Relaxed structures from a DFT study of cyclo[CH(O)CHCHCHCHCH] adsorbed on Ru(10-15)

They can include metastable forms and reference structures, such as a clean host or a free molecule. Learned potentials proposed many of the starting structures, and made any amorphous part.

A slab (C6H6ORu80), relaxed in rev-vdW-DF2 with the first 40 atoms held:
93
Lattice="12.5651 0 0 -1.1695 10.7792 0 0 0 25" pbc="T T F"
Ru 6.883 0.747 6
Ru 6.591 3.442 6
Ru 6.299 6.136 6
Ru 6.006 8.831 6
Ru 0.308 0.034 6.134
Ru 0.016 2.728 6.134
Ru -0.276 5.423 6.134
Ru -0.569 8.118 6.134
Ru 4.544 1.856 6.803
Ru 4.252 4.551 6.803
Ru 3.96 7.246 6.803
Ru 3.667 9.941 6.803
Ru 10.535 1.143 6.937
Ru 10.242 3.838 6.937
Ru 9.95 6.533 6.937
Ru 9.657 9.227 6.937
Ru 2.498 0.271 7.607
Ru 2.205 2.966 7.607
Ru 1.913 5.661 7.607
Ru 1.621 8.355 7.607
Ru 8.196 2.252 7.741
Ru 7.903 4.947 7.741
Ru 7.611 7.642 7.741
Ru 7.318 10.337 7.741
Ru 0.159 1.381 8.411
Ru -0.134 4.075 8.411
Ru -0.426 6.77 8.411
Ru -0.718 9.465 8.411
Ru 6.149 0.667 8.544
Ru 5.857 3.362 8.544
Ru 5.564 6.057 8.544
Ru 5.272 8.752 8.544
Ru 10.385 2.49 9.214
Ru 10.092 5.185 9.214
Ru 9.8 7.88 9.214
Ru 9.508 10.574 9.214
Ru 3.81 1.777 9.348
Ru 3.518 4.471 9.348
Ru 3.225 7.166 9.348
Ru 2.933 9.861 9.348
Ru 8.34 0.913 10.005
Ru 8.053 3.602 10.009
Ru 7.776 6.301 10.011
Ru 7.463 8.986 10.002
Ru 1.763 0.195 10.117
Ru 1.477 2.884 10.116
Ru 1.181 5.584 10.118
Ru 0.889 8.276 10.122
Ru 6.004 2.019 10.794
Ru 5.713 4.71 10.808
Ru 5.412 7.412 10.796
Ru 5.112 10.104 10.797
Ru 11.673 3.992 10.938
Ru 11.382 6.686 10.933
Ru 11.108 9.379 10.934
Ru 11.975 1.292 10.952
Ru 3.93 0.425 11.649
Ru 3.632 3.126 11.637
Ru 3.337 5.814 11.645
Ru 3.051 8.511 11.639
Ru 9.625 2.416 11.729
Ru 9.338 5.086 11.736
Ru 8.754 10.512 11.69
Ru 9.013 7.799 11.81
Ru 1.601 1.56 12.325
Ru 1.28 4.215 12.322
Ru 1.001 6.924 12.329
Ru 0.737 9.634 12.32
Ru 7.534 0.836 12.466
Ru 7.256 3.504 12.477
Ru 6.947 6.185 12.468
Ru 6.688 8.9 12.491
Ru 11.902 2.674 13.086
Ru 11.593 5.327 13.081
Ru 11.343 8.04 13.11
Ru 5.309 1.939 13.23
Ru 5.006 4.63 13.238
Ru 4.693 7.317 13.234
Ru 4.436 10.018 13.23
Ru 10.973 10.732 13.151
O 8.215 8.14 13.754
H 9.465 0.066 14.438
C 9.226 10.271 14.531
C 8.999 8.791 14.784
C 10.294 8.035 14.974
C 11.485 0.155 15.189
C 11.506 8.751 15.241
C -1.036 10.204 15.312
H 10.185 7.022 15.376
H 11.402 1.186 15.547
H -0.207 8.216 15.667
H 8.364 8.702 15.694
H -0.148 10.694 15.713

A slab (C6H6ORu80), relaxed in rev-vdW-DF2 with the first 40 atoms held:
93
Lattice="12.5651 0 0 -1.1695 10.7792 0 0 0 25" pbc="T T F"
Ru 6.883 0.747 6
Ru 6.591 3.442 6
Ru 6.299 6.136 6
Ru 6.006 8.831 6
Ru 0.308 0.034 6.134
Ru 0.016 2.728 6.134
Ru -0.276 5.423 6.134
Ru -0.569 8.118 6.134
Ru 4.544 1.856 6.803
Ru 4.252 4.551 6.803
Ru 3.96 7.246 6.803
Ru 3.667 9.941 6.803
Ru 10.535 1.143 6.937
Ru 10.242 3.838 6.937
Ru 9.95 6.533 6.937
Ru 9.657 9.227 6.937
Ru 2.498 0.271 7.607
Ru 2.205 2.966 7.607
Ru 1.913 5.661 7.607
Ru 1.621 8.355 7.607
Ru 8.196 2.252 7.741
Ru 7.903 4.947 7.741
Ru 7.611 7.642 7.741
Ru 7.318 10.337 7.741
Ru 0.159 1.381 8.411
Ru -0.134 4.075 8.411
Ru -0.426 6.77 8.411
Ru -0.718 9.465 8.411
Ru 6.149 0.667 8.544
Ru 5.857 3.362 8.544
Ru 5.564 6.057 8.544
Ru 5.272 8.752 8.544
Ru 10.385 2.49 9.214
Ru 10.092 5.185 9.214
Ru 9.8 7.88 9.214
Ru 9.508 10.574 9.214
Ru 3.81 1.777 9.348
Ru 3.518 4.471 9.348
Ru 3.225 7.166 9.348
Ru 2.933 9.861 9.348
Ru 8.351 0.909 10.04
Ru 8.06 3.599 10.04
Ru 7.761 6.29 10.003
Ru 7.466 8.995 10.003
Ru 1.762 0.191 10.112
Ru 1.47 2.886 10.109
Ru 1.181 5.577 10.109
Ru 0.897 8.277 10.111
Ru 5.997 2.016 10.774
Ru 5.692 4.718 10.79
Ru 5.424 7.404 10.798
Ru 5.108 10.088 10.793
Ru 11.978 1.296 10.937
Ru 11.684 3.998 10.937
Ru 11.39 6.695 10.926
Ru 11.097 9.378 10.927
Ru 3.924 0.413 11.627
Ru 3.622 3.126 11.632
Ru 9.343 5.129 11.72
Ru 3.343 5.824 11.657
Ru 9.038 7.797 11.74
Ru 3.049 8.509 11.658
Ru 8.765 10.469 11.719
Ru 9.582 2.403 11.783
Ru 1.577 1.546 12.332
Ru 1.283 4.213 12.337
Ru 1.004 6.907 12.319
Ru 0.698 9.632 12.324
Ru 7.57 0.793 12.525
Ru 7.27 3.545 12.523
Ru 6.966 6.234 12.459
Ru 6.68 8.879 12.458
Ru 11.947 2.658 13.101
Ru 11.619 5.389 13.081
Ru 11.296 8.04 13.078
Ru 11.042 10.705 13.083
Ru 5.223 1.929 13.229
Ru 4.972 4.681 13.234
Ru 4.732 7.331 13.224
Ru 4.401 9.97 13.239
O 10.054 2.464 13.812
C 8.309 0.996 14.557
C 8.023 3.503 14.559
H 8.952 0.139 14.788
C 8.98 2.342 14.754
H 8.455 4.482 14.797
C 6.921 0.862 14.912
C 6.64 3.319 14.912
C 6.084 2.011 15.177
H 6.093 4.197 15.301
H 5.416 10.663 15.303
H 9.451 2.395 15.76
H 5.236 1.915 15.862

A slab (C6H6ORu80), relaxed in rev-vdW-DF2 with the first 40 atoms held:
93
Lattice="12.5651 0 0 -1.1695 10.7792 0 0 0 25" pbc="T T F"
Ru 6.883 0.747 6
Ru 6.591 3.442 6
Ru 6.299 6.136 6
Ru 6.006 8.831 6
Ru 0.308 0.034 6.134
Ru 0.016 2.728 6.134
Ru -0.276 5.423 6.134
Ru -0.569 8.118 6.134
Ru 4.544 1.856 6.803
Ru 4.252 4.551 6.803
Ru 3.96 7.246 6.803
Ru 3.667 9.941 6.803
Ru 10.535 1.143 6.937
Ru 10.242 3.838 6.937
Ru 9.95 6.533 6.937
Ru 9.657 9.227 6.937
Ru 2.498 0.271 7.607
Ru 2.205 2.966 7.607
Ru 1.913 5.661 7.607
Ru 1.621 8.355 7.607
Ru 8.196 2.252 7.741
Ru 7.903 4.947 7.741
Ru 7.611 7.642 7.741
Ru 7.318 10.337 7.741
Ru 0.159 1.381 8.411
Ru -0.134 4.075 8.411
Ru -0.426 6.77 8.411
Ru -0.718 9.465 8.411
Ru 6.149 0.667 8.544
Ru 5.857 3.362 8.544
Ru 5.564 6.057 8.544
Ru 5.272 8.752 8.544
Ru 10.385 2.49 9.214
Ru 10.092 5.185 9.214
Ru 9.8 7.88 9.214
Ru 9.508 10.574 9.214
Ru 3.81 1.777 9.348
Ru 3.518 4.471 9.348
Ru 3.225 7.166 9.348
Ru 2.933 9.861 9.348
Ru 8.345 0.905 9.997
Ru 8.054 3.599 10.014
Ru 7.763 6.296 10.005
Ru 7.467 8.99 10.006
Ru 1.769 0.191 10.113
Ru 1.479 2.89 10.114
Ru 1.183 5.582 10.111
Ru 0.883 8.273 10.108
Ru 5.999 2.017 10.797
Ru 5.713 4.71 10.797
Ru 5.421 7.408 10.796
Ru 5.123 10.104 10.768
Ru 11.966 1.297 10.937
Ru 11.676 3.992 10.933
Ru 11.386 6.688 10.93
Ru 11.094 9.387 10.936
Ru 3.923 0.439 11.635
Ru 3.63 3.117 11.64
Ru 3.026 8.488 11.622
Ru 9.633 2.409 11.732
Ru 9.329 5.101 11.749
Ru 3.341 5.809 11.661
Ru 9.051 7.791 11.736
Ru 8.776 10.495 11.7
Ru 1.575 1.536 12.321
Ru 1.286 4.234 12.322
Ru 0.987 6.92 12.327
Ru 0.709 9.617 12.319
Ru 7.546 0.831 12.533
Ru 7.261 3.536 12.464
Ru 6.975 6.202 12.46
Ru 6.68 8.91 12.501
Ru 11.887 2.653 13.081
Ru 11.584 5.345 13.078
Ru 11.297 8.043 13.077
Ru 11.041 10.742 13.087
Ru 5.021 4.656 13.222
Ru 4.698 7.289 13.234
Ru 4.337 9.956 13.244
Ru 5.262 1.939 13.27
H 8.6 10.474 14.36
C 7.508 10.412 14.464
C 7.948 0.847 14.679
C 6.938 9.109 14.668
H 8.56 1.736 14.873
H 7.602 8.292 14.964
C 5.526 9.045 15.041
O 5.786 1.862 15.127
C 4.779 10.242 15.3
C 6.658 0.793 15.487
H 5.153 8.087 15.451
H 3.838 10.144 15.857
H 6.894 0.944 16.565

A slab (C6H6ORu80), relaxed in rev-vdW-DF2 with the first 40 atoms held:
93
Lattice="12.5651 0 0 -1.1695 10.7792 0 0 0 25" pbc="T T F"
Ru 6.883 0.747 6
Ru 6.591 3.442 6
Ru 6.299 6.136 6
Ru 6.006 8.831 6
Ru 0.308 0.034 6.134
Ru 0.016 2.728 6.134
Ru -0.276 5.423 6.134
Ru -0.569 8.118 6.134
Ru 4.544 1.856 6.803
Ru 4.252 4.551 6.803
Ru 3.96 7.246 6.803
Ru 3.667 9.941 6.803
Ru 10.535 1.143 6.937
Ru 10.242 3.838 6.937
Ru 9.95 6.533 6.937
Ru 9.657 9.227 6.937
Ru 2.498 0.271 7.607
Ru 2.205 2.966 7.607
Ru 1.913 5.661 7.607
Ru 1.621 8.355 7.607
Ru 8.196 2.252 7.741
Ru 7.903 4.947 7.741
Ru 7.611 7.642 7.741
Ru 7.318 10.337 7.741
Ru 0.159 1.381 8.411
Ru -0.134 4.075 8.411
Ru -0.426 6.77 8.411
Ru -0.718 9.465 8.411
Ru 6.149 0.667 8.544
Ru 5.857 3.362 8.544
Ru 5.564 6.057 8.544
Ru 5.272 8.752 8.544
Ru 10.385 2.49 9.214
Ru 10.092 5.185 9.214
Ru 9.8 7.88 9.214
Ru 9.508 10.574 9.214
Ru 3.81 1.777 9.348
Ru 3.518 4.471 9.348
Ru 3.225 7.166 9.348
Ru 2.933 9.861 9.348
Ru 8.339 0.904 10.001
Ru 8.065 3.603 10.014
Ru 7.778 6.298 10.018
Ru 7.484 8.989 10.021
Ru 1.77 0.185 10.117
Ru 1.478 2.883 10.112
Ru 1.181 5.588 10.117
Ru 0.882 8.273 10.111
Ru 5.985 2.012 10.796
Ru 5.677 4.698 10.79
Ru 5.394 7.418 10.772
Ru 5.127 10.105 10.796
Ru 11.973 1.29 10.931
Ru 11.677 3.981 10.937
Ru 11.395 6.678 10.925
Ru 11.098 9.383 10.944
Ru 3.93 0.435 11.647
Ru 3.634 3.124 11.63
Ru 3.339 5.794 11.65
Ru 9.651 2.383 11.705
Ru 3.031 8.52 11.658
Ru 8.746 10.511 11.735
Ru 9.323 5.086 11.802
Ru 8.996 7.802 11.818
Ru 1.576 1.531 12.324
Ru 1.298 4.229 12.323
Ru 0.972 6.932 12.346
Ru 0.704 9.6 12.338
Ru 6.913 6.267 12.424
Ru 7.542 0.811 12.467
Ru 7.285 3.491 12.526
Ru 6.645 8.943 12.462
Ru 11.941 2.629 13.086
Ru 11.644 5.316 13.09
Ru 11.289 8.016 13.094
Ru 11.025 10.759 13.088
Ru 5.289 1.908 13.231
Ru 4.673 7.378 13.215
Ru 4.424 10.043 13.227
Ru 5.061 4.697 13.298
O 9.399 7.612 13.907
C 9.456 5.139 13.988
C 8.666 3.914 14.284
H 9.245 3.003 14.474
H 10.478 4.942 14.527
C 7.36 6.438 14.506
C 8.893 6.436 14.573
C 7.332 3.955 14.78
C 6.606 5.21 14.889
H 6.965 7.345 14.99
H 6.97 3.09 15.343
H 9.227 6.542 15.63
H 5.891 5.288 15.723

A slab (C6H6ORu80), relaxed in rev-vdW-DF2 with the first 40 atoms held:
93
Lattice="12.5651 0 0 -1.1695 10.7792 0 0 0 25" pbc="T T F"
Ru 6.883 0.747 6
Ru 6.591 3.442 6
Ru 6.299 6.136 6
Ru 6.006 8.831 6
Ru 0.308 0.034 6.134
Ru 0.016 2.728 6.134
Ru -0.276 5.423 6.134
Ru -0.569 8.118 6.134
Ru 4.544 1.856 6.803
Ru 4.252 4.551 6.803
Ru 3.96 7.246 6.803
Ru 3.667 9.941 6.803
Ru 10.535 1.143 6.937
Ru 10.242 3.838 6.937
Ru 9.95 6.533 6.937
Ru 9.657 9.227 6.937
Ru 2.498 0.271 7.607
Ru 2.205 2.966 7.607
Ru 1.913 5.661 7.607
Ru 1.621 8.355 7.607
Ru 8.196 2.252 7.741
Ru 7.903 4.947 7.741
Ru 7.611 7.642 7.741
Ru 7.318 10.337 7.741
Ru 0.159 1.381 8.411
Ru -0.134 4.075 8.411
Ru -0.426 6.77 8.411
Ru -0.718 9.465 8.411
Ru 6.149 0.667 8.544
Ru 5.857 3.362 8.544
Ru 5.564 6.057 8.544
Ru 5.272 8.752 8.544
Ru 10.385 2.49 9.214
Ru 10.092 5.185 9.214
Ru 9.8 7.88 9.214
Ru 9.508 10.574 9.214
Ru 3.81 1.777 9.348
Ru 3.518 4.471 9.348
Ru 3.225 7.166 9.348
Ru 2.933 9.861 9.348
Ru 8.351 0.907 10.009
Ru 8.054 3.595 10.004
Ru 7.76 6.295 10
Ru 7.468 8.996 10.007
Ru 1.771 0.191 10.123
Ru 1.479 2.888 10.124
Ru 1.183 5.582 10.121
Ru 0.892 8.275 10.12
Ru 6.005 2.016 10.794
Ru 5.71 4.709 10.793
Ru 5.417 7.405 10.794
Ru 5.126 10.1 10.792
Ru 11.966 1.298 10.934
Ru 11.676 4.003 10.944
Ru 11.395 6.69 10.946
Ru 11.093 9.374 10.946
Ru 3.931 0.429 11.641
Ru 3.64 3.119 11.642
Ru 3.356 5.811 11.623
Ru 3.062 8.517 11.627
Ru 9.624 2.416 11.747
Ru 9.316 5.095 11.71
Ru 9.022 7.799 11.712
Ru 8.75 10.485 11.746
Ru 1.571 1.532 12.322
Ru 1.3 4.208 12.323
Ru 0.712 9.644 12.322
Ru 1.028 6.925 12.357
Ru 7.55 0.82 12.471
Ru 7.255 3.514 12.472
Ru 6.958 6.21 12.469
Ru 6.667 8.905 12.473
Ru 11.887 2.621 13.078
Ru 11.586 5.337 13.137
Ru 11.3 8.06 13.143
Ru 11.004 10.77 13.078
Ru 5.324 1.939 13.231
Ru 5.03 4.634 13.228
Ru 4.732 7.331 13.236
Ru 4.441 10.027 13.227
O 1.648 6.96 14.259
H 9.162 6.529 15.021
C -0.106 5.533 15.137
C 10.249 6.622 15.066
C -0.327 8.064 15.131
C 11.036 5.436 15.219
C 0.614 6.871 15.234
C 10.822 7.918 15.24
H 0.121 9.015 15.432
H 10.535 4.502 15.487
H 0.492 4.677 15.461
H 10.172 8.755 15.511
H 1.133 6.92 16.219
